Relaxed point defects in AlIn2N3 (Cc)

Each is one defect in a periodic cell, named by the atoms that it adds and removes. Nearby atoms may have rearranged, and its site needn't be the most stable one. Unless it was free, the lattice is the bulk crystal's, which may come from another functional.

One N vacancy (Al12In24N35, net moment 0.3 μB), relaxed in r2SCAN+rVV10:
71
Lattice="6.8542 -5.0829 5.508 6.8542 5.0829 5.508 9.9324 0 21.9619" pbc="T T T"
In 2.04 0.841 2.611
N 4.013 -2.359 3.37
N 3.995 0.667 3.592
Al 6.62 -4.298 5.433
Al 3.949 0.801 5.506
N 5.995 -2.721 6.118
N 5.738 0.863 6.112
Al 8.835 -0.811 8.269
In 5.928 0.848 8.256
In 8.818 2.468 8.275
N 7.978 -2.404 8.816
N 4.801 -0.877 8.847
N 7.725 4.251 8.825
N 10.626 -0.872 8.868
N 7.931 0.654 9.105
In 7.882 -2.494 10.978
In 10.765 -0.872 11.009
Al 7.886 0.802 11.025
In 10.773 2.622 11.017
N 9.917 -2.734 11.611
N 9.683 0.869 11.617
N 6.994 -0.688 11.835
N 12.806 -0.678 11.85
N 9.902 4.419 11.841
In 9.858 -2.61 13.754
Al 6.949 -0.809 13.762
Al 12.774 -0.797 13.778
In 9.857 0.857 13.761
In 12.767 2.462 13.779
N 8.977 2.729 14.345
N 11.905 -2.358 14.356
N 8.739 -0.873 14.351
N 11.866 0.665 14.597
In 11.829 -2.472 16.501
In 8.932 -0.854 16.49
In 14.756 -0.837 16.49
Al 11.827 0.802 16.517
In 11.842 4.226 16.5
N 13.872 -2.707 17.116
N 13.616 0.866 17.117
N 10.944 2.36 17.1
N 10.935 -0.67 17.345
In 10.886 2.487 19.236
In 13.782 -2.581 19.269
Al 10.893 -0.808 19.258
Al 16.718 -0.802 19.267
In 13.818 0.859 19.259
N 12.664 -0.831 19.921
N 12.915 2.713 19.891
N 12.901 -4.407 20.067
N 9.979 0.671 20.061
N 15.821 0.669 20.087
In 15.756 -2.461 21.992
Al 15.781 0.803 22.001
In 12.837 2.562 22.041
In 12.815 -0.765 22.077
N 14.651 -4.213 22.575
N 17.568 0.868 22.598
N 14.902 2.361 22.591
N 14.87 -0.662 22.825
In 14.802 -4.225 24.703
Al 14.832 -0.801 24.741
In 17.753 0.854 24.736
In 14.829 2.469 24.735
N 16.619 -0.867 25.338
N 16.867 2.722 25.342
In 16.815 -0.845 27.471
Al 19.718 0.811 27.486
In 16.798 2.592 27.477
N 18.838 2.373 28.094
N 18.812 -0.665 28.316
